Relaxed crystal structures

GaO(OH) (Cm), relaxed in r2SCAN:
{"group": "Cm", "cell": {"a": 24.631, "b": 2.972, "c": 4.523, "beta": 92.85}, "sites": [["Ga", "2a", 0.943, 0, 0.9376], ["Ga", "2a", 0.5576, 0, 0.0792], ["Ga", "2a", 0.1421, 0, 0.6012], ["Ga", "2a", 0.7475, 0, 0.5314], ["Ga", "2a", 0.3584, 0, 0.4152], ["O", "2a", 0.022, 0, 0.8198], ["O", "2a", 0.4769, 0, 0.1958], ["O", "2a", 0.0766, 0, 0.3338], ["O", "2a", 0.4223, 0, 0.6837], ["O", "2a", 0.6209, 0, 0.8408], ["O", "2a", 0.8778, 0, 0.1715], ["O", "2a", 0.6738, 0, 0.347], ["O", "2a", 0.825, 0, 0.6636], ["O", "2a", 0.2219, 0, 0.7572], ["O", "2a", 0.2762, 0, 0.2681], ["H", "2a", 0.0359, 0, 0.6159], ["H", "2a", 0.4637, 0, 0.4003], ["H", "2a", 0.6612, 0, 0.1326], ["H", "2a", 0.8392, 0, 0.8762], ["H", "2a", 0.2572, 0, 0.0644]]}

GaO(OH) (Pca21), relaxed in r2SCAN:
{"group": "Pca2_1", "cell": {"a": 5.72, "b": 4.341, "c": 5.073}, "sites": [["Ga", "4a", 0.8871, 0.7217, 0.25], ["O", "4a", 0.1408, 0.9965, 0.4287], ["O", "4a", 0.3624, 0.5052, 0.5764], ["H", "4a", 0.2329, 0.8122, 0.4922]]}

GaO(OH) (Cm), relaxed in r2SCAN:
{"group": "Cm", "cell": {"a": 14.724, "b": 2.967, "c": 4.419, "beta": 92.63}, "sites": [["Ga", "2a", 0.904, 0, 0.04], ["Ga", "2a", 0.5921, 0, 0.9485], ["Ga", "2a", 0.2427, 0, 0.468], ["O", "2a", 0.0343, 0, 0.1971], ["O", "2a", 0.4581, 0, 0.788], ["O", "2a", 0.1289, 0, 0.7047], ["O", "2a", 0.3635, 0, 0.2764], ["O", "2a", 0.699, 0, 0.2218], ["O", "2a", 0.7931, 0, 0.753], ["H", "2a", 0.0616, 0, 0.4111], ["H", "2a", 0.4303, 0, 0.5757], ["H", "2a", 0.7521, 0, 0.9328]]}

LiGa2O3(OH) (Pm), relaxed in r2SCAN:
{"group": "Pm", "cell": {"a": 5.139, "b": 2.922, "c": 5.509, "beta": 119.42}, "sites": [["Ga", "1a", 0, 0, 0], ["Ga", "1b", 0.5259, 0.5, 0.0162], ["O", "1a", 0.47, 0, 0.2449], ["O", "1b", 0.9627, 0.5, 0.2287], ["O", "1a", 0.5568, 0, 0.7976], ["O", "1b", 0.0854, 0.5, 0.8092], ["H", "1a", 0.5317, 0, 0.4445], ["Li", "1a", 0.0936, 0, 0.533]]}

GaO(OH) (I41md), relaxed in r2SCAN:
{"group": "I4_1md", "cell": {"a": 6.022, "c": 8.211}, "sites": [["Ga", "8b", 0, 0.2331, 0], ["O", "8b", 0, 0.213, 0.7406], ["O", "8b", 0, 0.2814, 0.2271], ["H", "8b", 0, 0.3269, 0.6571]]}
